Relaxed structures: P63/mmc Mg(10-10) on P-3m1 Ni2In3(10-10)

4 cells of Mg(10-10) on 3 of Ni2In3(10-10), with [0001] along [0001]; the film is strained by +4.5% and +0.5% in the plane and −2.0% along its normal. The learned potential PET-MAD placed the film on the substrate, for up to three pairs of terminations. DFT then relaxed up to 6 Å on each side of the interface, with the rest of the substrate held and the rest of the film rigid, and the same atoms of each slab alone.

The interface (In36Mg40Ni24), relaxed in r2SCAN+rVV10:
100
Lattice="0 5.2639 0 -13.1312 0 0 0 0 40.32" pbc="T T F"
In -10.939 4.986 6.725
In -6.562 4.986 6.725
In -2.185 4.986 6.725
In -8.756 1.887 7.882
In -4.379 1.887 7.882
In -0.002 1.887 7.882
Ni -13.128 4.534 8.004
Ni -8.751 4.534 8.004
Ni -4.374 4.534 8.004
Ni -10.942 0.733 9.265
Ni -6.565 0.733 9.265
Ni -2.188 0.733 9.265
In -10.942 3.366 9.321
In -6.565 3.366 9.321
In -2.188 3.366 9.321
In -8.754 0.034 10.519
In -4.377 0.034 10.519
In 0.001 0.034 10.519
In -10.944 1.847 11.809
In -6.567 1.847 11.809
In -2.19 1.847 11.809
Ni -10.941 4.503 11.801
Ni -6.564 4.503 11.801
Ni -2.187 4.503 11.801
Ni -8.754 0.744 13.046
Ni -4.377 0.744 13.046
Ni 0 0.744 13.046
In -8.754 3.402 13.046
In -4.377 3.402 13.046
In 0 3.402 13.046
In -10.943 0 14.31
In -6.566 0 14.31
In -2.188 0 14.31
In -8.754 1.862 15.573
In -4.377 1.862 15.573
In 0 1.862 15.573
Ni -8.754 4.52 15.573
Ni -4.377 4.52 15.573
Ni 0 4.52 15.573
Ni -10.938 0.727 16.823
Ni -2.194 0.726 16.823
Ni -6.566 0.766 16.814
In -10.935 3.376 16.832
In -6.566 3.427 16.84
In -2.197 3.376 16.832
In -0.001 0.008 18.041
In -8.747 0.037 18.089
In -4.386 0.037 18.088
In -6.567 1.84 19.3
Ni -10.978 4.486 19.275
Ni -2.156 4.486 19.274
In -10.94 1.798 19.41
In -2.194 1.797 19.41
Ni -6.566 4.537 19.459
In -8.786 3.469 20.425
In -4.348 3.465 20.423
In -0.002 3.38 20.479
Ni -0.002 0.709 20.552
Ni -8.746 0.857 20.645
Ni -4.388 0.853 20.642
Mg -11.053 4.959 21.864
Mg -2.088 4.958 21.863
Mg -6.576 2.184 22.256
Mg -8.069 4.918 22.773
Mg -5.088 4.915 22.762
Mg -0.008 1.759 22.938
Mg -9.741 2.118 22.907
Mg -3.41 2.112 22.91
Mg -0.012 4.348 24.675
Mg -9.976 4.321 24.953
Mg -3.181 4.322 24.951
Mg -6.575 4 25.07
Mg -8.208 1.507 25.6
Mg -4.948 1.506 25.598
Mg -11.527 1.677 25.619
Mg -1.627 1.678 25.617
Mg -11.502 4.255 27.563
Mg -8.219 4.255 27.563
Mg -4.936 4.255 27.563
Mg -1.653 4.255 27.563
Mg -9.861 1.623 28.393
Mg -6.578 1.623 28.393
Mg -3.295 1.623 28.393
Mg -0.012 1.623 28.393
Mg -9.862 4.256 30.29
Mg -6.579 4.256 30.29
Mg -3.296 4.256 30.29
Mg -0.013 4.256 30.29
Mg -11.505 1.622 31.028
Mg -8.222 1.622 31.028
Mg -4.939 1.622 31.028
Mg -1.656 1.622 31.028
Mg -11.503 4.252 33.009
Mg -8.22 4.252 33.009
Mg -4.938 4.252 33.009
Mg -1.655 4.252 33.009
Mg -9.863 1.619 33.65
Mg -6.58 1.619 33.65
Mg -3.297 1.619 33.65
Mg -0.015 1.619 33.65

The strained slab of P63/mmc Mg(10-10) alone (Mg40), relaxed in r2SCAN+rVV10:
40
Lattice="0 5.2639 0 -13.1312 0 0 0 0 25.6" pbc="T T F"
Mg -11.505 4.25 7.038
Mg -8.223 4.25 7.038
Mg -4.94 4.25 7.038
Mg -1.657 4.25 7.038
Mg -9.864 1.618 7.697
Mg -6.581 1.618 7.697
Mg -3.299 1.618 7.697
Mg -0.016 1.618 7.697
Mg -9.864 4.25 9.71
Mg -6.581 4.25 9.71
Mg -3.299 4.25 9.71
Mg -0.016 4.25 9.71
Mg -11.506 1.618 10.477
Mg -8.223 1.618 10.477
Mg -4.94 1.618 10.477
Mg -1.657 1.618 10.477
Mg -11.505 4.25 12.384
Mg -8.223 4.25 12.384
Mg -4.94 4.25 12.384
Mg -1.657 4.25 12.384
Mg -9.864 1.618 13.213
Mg -6.581 1.618 13.213
Mg -3.299 1.618 13.213
Mg -0.016 1.618 13.213
Mg -9.865 4.251 15.11
Mg -6.582 4.251 15.11
Mg -3.3 4.251 15.11
Mg -0.017 4.251 15.11
Mg -11.508 1.617 15.849
Mg -8.226 1.617 15.849
Mg -4.943 1.617 15.849
Mg -1.66 1.617 15.849
Mg -11.507 4.247 17.829
Mg -8.224 4.247 17.829
Mg -4.941 4.247 17.829
Mg -1.658 4.247 17.829
Mg -9.867 1.614 18.47
Mg -6.584 1.614 18.47
Mg -3.301 1.614 18.47
Mg -0.018 1.614 18.47

The interface (In36Mg40Ni24), relaxed in r2SCAN+rVV10:
100
Lattice="0 5.2639 0 -13.1312 0 0 0 0 40.32" pbc="T T F"
In -10.943 1.731 6.765
In -6.566 1.731 6.765
In -2.189 1.731 6.765
Ni -10.94 4.425 7.008
Ni -6.563 4.425 7.008
Ni -2.186 4.425 7.008
In -8.753 3.393 7.876
In -4.376 3.393 7.876
In 0.001 3.393 7.876
Ni -8.756 0.707 7.995
Ni -4.379 0.707 7.995
Ni -0.002 0.707 7.995
In -10.943 5.263 9.351
In -6.565 5.263 9.351
In -2.188 5.263 9.351
In -8.755 1.867 10.498
In -4.378 1.867 10.498
In -0.001 1.867 10.498
Ni -13.129 4.497 10.577
Ni -8.752 4.497 10.577
Ni -4.375 4.497 10.577
Ni -10.943 0.744 11.818
Ni -6.566 0.744 11.818
Ni -2.188 0.744 11.818
In -10.943 3.402 11.818
In -6.566 3.402 11.818
In -2.188 3.402 11.818
In -8.754 0 13.082
In -4.377 0 13.082
In 0 0 13.082
In -10.943 1.862 14.345
In -6.566 1.862 14.345
In -2.188 1.862 14.345
Ni -10.943 4.52 14.345
Ni -6.566 4.52 14.345
Ni -2.188 4.52 14.345
Ni -8.755 0.737 15.585
Ni -4.356 0.742 15.616
Ni -0.022 0.741 15.616
In -8.754 3.399 15.564
In -4.368 3.4 15.596
In -0.01 3.398 15.597
In -10.951 0.008 16.828
In -6.559 0.012 16.829
In -2.188 0.017 16.911
Ni -8.757 4.516 18.047
In -8.757 1.862 18.075
Ni -13.118 4.529 18.103
Ni -4.391 4.532 18.1
In -4.336 1.869 18.153
In -0.045 1.868 18.155
Ni -10.935 0.794 19.312
Ni -6.579 0.802 19.317
In -10.94 3.408 19.334
In -6.569 3.412 19.327
In -2.194 3.514 19.418
Ni -2.192 0.92 19.67
In -8.753 5.169 20.529
In -13.049 5.159 20.623
In -4.468 5.159 20.621
Mg -10.559 1.813 21.88
Mg -7.039 1.865 21.879
Mg -3.785 2.337 21.91
Mg -0.682 2.323 21.899
Mg -2.216 4.932 22.65
Mg -11.965 4.488 23.11
Mg -5.653 4.526 23.079
Mg -8.812 4.371 23.173
Mg -2.236 2.056 24.704
Mg -8.805 1.825 24.779
Mg -12.092 1.901 24.77
Mg -5.517 1.924 24.763
Mg -3.85 4.605 25.623
Mg -0.632 4.6 25.633
Mg -10.458 4.536 25.728
Mg -7.148 4.543 25.722
Mg -10.446 1.945 27.521
Mg -7.163 1.945 27.521
Mg -3.881 1.945 27.521
Mg -0.598 1.945 27.521
Mg -12.088 4.577 28.351
Mg -8.805 4.577 28.351
Mg -5.522 4.577 28.351
Mg -2.239 4.577 28.351
Mg -12.089 1.946 30.248
Mg -8.806 1.946 30.248
Mg -5.523 1.946 30.248
Mg -2.24 1.946 30.248
Mg -10.449 4.576 30.986
Mg -7.166 4.576 30.986
Mg -3.883 4.576 30.986
Mg -0.601 4.576 30.986
Mg -10.447 1.942 32.967
Mg -7.164 1.942 32.967
Mg -3.882 1.942 32.967
Mg -0.599 1.942 32.967
Mg -12.09 4.574 33.608
Mg -8.807 4.574 33.608
Mg -5.524 4.574 33.608
Mg -2.241 4.574 33.608
